Relaxed structures: Pt(001) on GeO2(110) (rutile structure)

The metal film is strained to fit the substrate, and the learned potential PET-MAD placed it. DFT then relaxed the substrate's upper half and the film's two nearest planes, with the rest of the film rigid.

The substrate's slab alone (24 Ge and 48 O atoms), relaxed in r2SCAN+rVV10:
72
Lattice="-6.2192 5.7372 0 -6.2192 -5.7372 0 0 0 27.3229" pbc="T T F"
O -9.328 -0.001 5.5
O -3.109 -0.001 5.5
O -9.328 2.868 5.5
O -3.109 2.868 5.5
O -7.372 -4.303 6.583
O -5.066 -4.303 6.584
Ge -9.329 -1.435 6.577
O -7.372 -1.435 6.583
O -5.066 -1.435 6.584
Ge -3.109 -1.435 6.577
Ge -9.329 1.434 6.577
O -7.372 1.434 6.583
O -5.066 1.434 6.584
Ge -3.109 1.433 6.577
O -7.372 4.302 6.583
O -5.066 4.302 6.584
Ge -6.219 -2.869 6.833
Ge -6.219 0 6.833
Ge 0 -0.001 6.833
Ge -6.219 2.868 6.833
O -3.11 -2.869 7.942
O -9.329 0 7.942
O -3.11 0 7.942
O -3.11 2.868 7.942
O -6.219 -2.869 8.643
O -6.219 0 8.643
O 0 0 8.643
O -6.219 2.868 8.643
Ge -6.219 -4.303 9.843
Ge -3.11 -2.869 9.843
O -10.537 -1.434 9.843
O -8.12 -1.434 9.843
Ge -6.219 -1.434 9.843
O -4.318 -1.434 9.843
O -1.901 -1.434 9.843
Ge -9.329 0 9.843
Ge -3.11 0 9.843
O -10.537 1.434 9.843
O -8.121 1.434 9.843
Ge -6.219 1.434 9.843
O -4.318 1.434 9.843
O -1.901 1.434 9.843
Ge -3.11 2.869 9.843
Ge -6.219 4.303 9.843
O -6.219 -2.869 11.044
O -6.219 0 11.044
O 0 0 11.044
O -6.219 2.868 11.044
O -3.11 -2.869 11.745
O -9.329 0 11.745
O -3.11 0 11.745
O -3.11 2.868 11.745
Ge -6.219 -2.869 12.852
Ge -6.219 0 12.852
Ge 0 0 12.852
Ge -6.219 2.868 12.852
O -7.372 -4.303 13.103
O -5.066 -4.303 13.103
Ge -9.329 -1.435 13.11
O -7.372 -1.435 13.103
O -5.066 -1.435 13.103
Ge -3.109 -1.435 13.11
Ge -9.329 1.434 13.11
O -7.372 1.434 13.103
O -5.066 1.434 13.103
Ge -3.109 1.433 13.11
O -7.372 4.303 13.103
O -5.066 4.302 13.103
O -3.11 -2.869 14.186
O -9.329 -0.001 14.186
O -3.11 -0.001 14.186
O -3.11 2.868 14.186

The strained film alone (36 Pt atoms), relaxed in r2SCAN+rVV10:
36
Lattice="-6.2192 5.7372 0 -6.2192 -5.7372 0 0 0 27.3229" pbc="T T F"
Pt -5.646 -3.634 16.592
Pt -7.719 -1.721 16.592
Pt -3.573 -1.721 16.592
Pt -9.792 0.191 16.592
Pt -5.646 0.191 16.592
Pt -1.5 0.191 16.592
Pt -7.719 2.103 16.592
Pt -3.573 2.104 16.592
Pt -5.646 4.016 16.592
Pt -7.716 -3.633 18.471
Pt -9.79 -1.721 18.471
Pt -5.643 -1.721 18.471
Pt -11.863 0.192 18.471
Pt -7.717 0.192 18.471
Pt -3.57 0.192 18.471
Pt -9.79 2.104 18.471
Pt -5.643 2.104 18.471
Pt -7.717 4.017 18.471
Pt -5.639 -3.631 20.358
Pt -7.712 -1.718 20.358
Pt -3.566 -1.718 20.358
Pt -9.785 0.194 20.358
Pt -5.639 0.194 20.358
Pt -1.493 0.194 20.358
Pt -7.712 2.107 20.358
Pt -3.566 2.107 20.358
Pt -5.639 4.019 20.358
Pt -7.712 -3.631 22.321
Pt -9.785 -1.718 22.321
Pt -5.639 -1.718 22.321
Pt -11.858 0.194 22.321
Pt -7.712 0.194 22.321
Pt -3.566 0.194 22.321
Pt -9.785 2.107 22.321
Pt -5.639 2.107 22.321
Pt -7.712 4.019 22.321
